Relaxed surfaces of GaIn2N3 (Pna21)

Miller indices refer to the conventional cell with roughly a = 5.9 Å, b = 10.3 Å, c = 5.5 Å. A slab's termination, or an adsorbate's site, needn't be the most stable one. Unless it was free, the lattice is the bulk crystal's, which may come from another functional.

A (100) slab (8 Ga, 16 In and 24 N atoms), relaxed in r2SCAN:
48
Lattice="5.5498 0 0 0 10.2904 0 0 0 24.4249" pbc="T T F"
N 2.166 3.306 7.262
N 1.943 6.864 7.303
N 2.161 0.123 7.387
In 0.131 3.434 7.409
In 0.13 10.257 7.543
Ga 0.181 6.879 7.733
In 2.748 5.118 8.149
Ga 2.742 1.748 8.183
N 4.701 1.725 8.188
N 4.896 5.253 8.204
In 2.761 8.573 8.199
N 4.913 8.454 8.423
N 2.17 1.843 10.146
In 0.004 1.722 10.227
N 2.156 5.027 10.311
In 0.003 5.181 10.332
Ga 0.024 8.549 10.35
N 1.957 8.576 10.265
In 2.755 0.044 11.176
Ga 2.769 3.397 11.167
N 4.72 3.425 11.19
In 2.764 6.864 11.237
N 4.921 10.179 11.155
N 4.939 6.992 11.351
N 2.164 3.298 13.074
In 5.538 3.426 13.187
N 1.945 6.866 13.235
In 5.529 10.247 13.249
N 2.146 0.111 13.27
Ga 5.544 6.894 13.258
Ga 2.799 1.741 14.075
In 2.778 5.11 14.093
N 4.931 5.263 14.114
N 4.732 1.714 14.16
In 2.779 8.568 14.198
N 4.945 8.447 14.279
N 2.138 1.837 16.002
In 5.536 1.718 16.226
N 2.121 5.037 16.221
Ga 5.516 8.543 16.242
N 1.926 8.566 16.237
In 5.523 5.173 16.276
Ga 2.956 3.412 16.692
In 2.905 0.033 16.882
In 2.906 6.857 17.016
N 4.936 10.167 17.038
N 4.718 3.426 17.122
N 4.941 6.984 17.162

A (010) slab (4 Ga, 8 In and 12 N atoms), relaxed in r2SCAN:
24
Lattice="5.5498 0 0 0 5.9 0 0 0 23.1928" pbc="T T F"
N 4.934 2.075 7.194
N 1.922 4.028 7.298
In 2.889 2.203 7.423
Ga 0.13 3.734 7.574
In 5.546 0.977 8.917
N 4.901 4.841 8.918
In 2.747 4.926 9.047
N 2.145 1.081 9.123
N 4.725 1.899 10.713
Ga 2.779 1.938 10.78
In 5.54 3.871 10.774
N 2.166 3.824 10.876
N 2.166 0.874 12.316
In 5.54 0.921 12.419
Ga 2.779 4.888 12.413
N 4.725 4.849 12.48
In 2.747 1.976 14.145
N 2.145 4.031 14.07
N 4.901 1.891 14.274
In 5.546 3.927 14.275
Ga 0.13 0.784 15.619
In 2.889 5.153 15.769
N 1.922 1.078 15.895
N 4.934 5.025 15.999

A (130) slab (16 Ga, 32 In and 48 N atoms), relaxed in r2SCAN:
96
Lattice="5.5498 0 0 0 20.4739 0 0 0 24.5195" pbc="T T F"
N 4.963 1.664 7.156
N 4.948 5.273 7.331
N 4.714 15.234 7.28
N 4.719 18.663 7.268
N 4.926 11.755 7.381
In 2.891 11.927 7.473
In 2.958 1.575 7.569
In 2.922 5.108 7.553
In 2.885 8.511 7.561
N 4.926 8.53 7.59
Ga 2.946 15.347 7.65
Ga 2.964 18.65 7.709
In 5.534 16.948 8.141
In 5.547 20.363 8.147
In 5.542 3.421 8.162
N 2.107 13.751 8.239
N 2.139 16.996 8.183
N 1.921 6.794 8.323
Ga 5.516 6.845 8.255
N 1.919 10.236 8.298
Ga 5.509 10.201 8.297
In 5.512 13.574 8.265
N 2.131 3.338 8.429
N 2.144 20.243 8.381
N 4.73 3.299 10.226
N 4.923 6.766 10.167
N 4.938 10.366 10.244
N 4.735 20.346 10.222
Ga 2.798 3.292 10.326
In 2.775 10.217 10.338
N 4.936 16.866 10.32
In 2.783 17.019 10.33
Ga 2.801 20.404 10.297
In 2.77 6.707 10.37
In 2.78 13.63 10.361
N 4.943 13.632 10.455
N 2.17 1.605 11.099
In 5.541 1.582 11.188
In 5.536 5.002 11.206
In 5.522 8.529 11.216
Ga 5.54 11.941 11.242
N 2.147 18.849 11.241
N 2.161 4.863 11.325
N 1.939 11.917 11.298
N 1.944 15.337 11.313
Ga 5.543 15.308 11.298
In 5.532 18.683 11.299
N 2.136 8.467 11.413
N 4.911 11.864 13.107
In 2.757 1.648 13.22
Ga 2.768 5.023 13.222
N 4.719 4.994 13.206
N 4.714 8.414 13.221
N 4.936 15.468 13.195
N 4.922 1.482 13.279
Ga 2.765 8.39 13.277
In 2.748 11.802 13.304
In 2.761 15.329 13.313
In 2.767 18.749 13.331
N 4.944 18.726 13.421
N 2.168 6.699 14.065
In 5.545 13.624 14.149
In 0.008 3.312 14.19
N 2.161 3.465 14.2
In 0.005 6.7 14.158
In 0 10.114 14.182
Ga 0.023 17.039 14.194
Ga 0.026 20.4 14.222
N 2.163 9.965 14.275
N 1.955 17.032 14.294
N 1.96 20.459 14.298
N 2.148 13.565 14.353
N 4.919 0.088 16.138
N 4.906 16.993 16.091
Ga 2.734 10.13 16.223
N 4.694 10.095 16.222
N 4.695 13.537 16.196
N 4.914 3.335 16.336
N 4.882 6.58 16.28
In 2.737 6.757 16.255
Ga 2.741 13.486 16.265
In 2.759 3.383 16.379
In 2.767 16.91 16.357
In 2.772 20.442 16.373
Ga 0.189 1.681 16.81
Ga 0.171 4.984 16.87
N 2.151 11.801 16.929
In 0.116 8.404 17.046
In 0.11 11.82 16.958
In 0.147 15.223 16.966
In 0.183 18.756 16.951
N 2.151 8.576 17.139
N 1.939 5.097 17.24
N 2.173 15.058 17.189
N 1.944 1.668 17.252
N 2.189 18.667 17.364

A (110) slab (8 Ga, 16 In and 24 N atoms), relaxed in r2SCAN with the first 16 atoms held:
48
Lattice="5.5498 0 0 0 11.8618 0 0 0 23.1802" pbc="T T F"
N 4.741 6.831 10.712
Ga 2.794 6.88 10.706
In 0.001 10.889 10.747
In 2.784 0.962 10.807
N 4.956 1.12 10.8
In 0.001 4.846 10.812
N 2.162 5.038 10.769
N 2.162 10.755 10.892
N 2.182 7.904 12.288
In 0.009 7.819 12.422
Ga 2.794 9.77 12.449
N 4.741 9.8 12.41
N 1.966 1.938 12.523
Ga 0.019 1.968 12.484
In 2.784 3.92 12.511
N 4.956 3.834 12.645
N 2.145 4.955 7.242
N 4.688 6.834 7.261
N 1.928 10.809 7.327
In 0.088 5 7.4
In 2.879 0.776 7.508
N 4.932 0.933 7.555
Ga 2.903 6.606 7.626
Ga 0.152 11.107 7.675
In 5.537 7.834 8.926
N 4.916 9.894 8.92
N 4.926 3.764 9.02
In 2.77 3.903 8.992
N 2.156 7.708 9.023
In 2.76 9.775 8.998
Ga 0.005 1.942 9.08
N 1.956 1.935 9.052
N 4.934 0.982 14.066
N 2.163 10.649 14.119
In 2.782 0.866 14.241
N 4.927 6.707 14.188
In 2.767 6.855 14.156
In 5.543 10.791 14.178
Ga 0.003 4.869 14.255
N 1.951 4.892 14.256
Ga 2.914 9.573 15.528
In 0.15 2.113 15.732
In 2.898 3.78 15.814
In 0.09 7.969 15.79
N 4.943 4.048 15.892
N 2.151 7.928 15.901
N 4.702 9.821 15.874
N 2.174 1.83 16.056

A (120) slab (12 Ga, 24 In and 36 N atoms), relaxed in r2SCAN with the first 28 atoms held:
72
Lattice="5.5498 0 0 0 15.6567 0 0 0 26.0861" pbc="T T F"
In 0.001 1.865 10.98
In 2.784 7.066 11.048
N 2.162 1.786 11.161
N 4.956 7.029 11.202
In 2.776 10.401 11.597
Ga 0.019 5.212 11.66
N 1.966 5.197 11.706
N 4.936 10.233 11.701
N 1.966 8.558 12.341
Ga 2.794 13.72 12.252
N 4.741 13.675 12.273
Ga 0.019 8.514 12.362
N 4.741 1.38 12.908
N 2.162 12 12.913
Ga 2.794 1.364 12.954
In 0.001 11.832 13.017
N 2.182 15.205 13.412
N 4.936 4.791 13.453
In 2.776 4.711 13.634
In 0.009 15.168 13.566
In 0.009 2.863 14.21
N 4.956 8.307 14.224
N 2.182 2.716 14.268
In 2.784 8.16 14.282
In 0.001 6.312 14.858
In 2.784 11.512 14.926
N 2.162 6.232 15.038
N 4.956 11.475 15.079
In 2.875 2.45 7.354
N 4.921 2.606 7.356
N 1.92 0.67 7.792
N 4.935 5.792 7.803
In 2.895 5.9 7.912
Ga 0.141 1.061 8.026
N 1.941 4.082 8.397
Ga 5.527 4.106 8.414
N 4.718 9.213 8.374
Ga 2.939 9.247 8.703
In 5.512 7.396 9.039
N 2.11 7.566 8.995
N 4.718 12.589 9.018
Ga 2.945 12.509 9.392
N 2.127 10.78 9.516
N 4.915 0.324 9.601
In 5.518 10.729 9.561
In 2.763 0.233 9.7
In 5.539 14.033 10.273
In 2.789 3.704 10.415
N 4.963 3.857 10.354
N 2.15 13.925 10.389
Ga 0.037 9.67 15.52
In 2.764 14.893 15.521
N 1.978 9.649 15.597
N 4.912 14.678 15.578
Ga 2.745 2.506 16.212
N 4.708 2.467 16.209
Ga 0.013 12.973 16.244
N 1.959 13.032 16.225
In 0.116 0.639 16.715
N 2.163 0.791 16.813
N 4.711 5.851 16.846
Ga 2.756 5.801 16.896
N 2.168 4.015 17.236
In 0.127 4.019 17.26
N 4.931 9.271 17.381
In 2.785 9.16 17.609
In 0.164 7.376 17.907
N 2.193 7.186 18.099
In 2.909 12.483 18.057
N 4.954 12.772 18.064
In 0.177 10.902 18.552
N 2.195 10.734 18.955
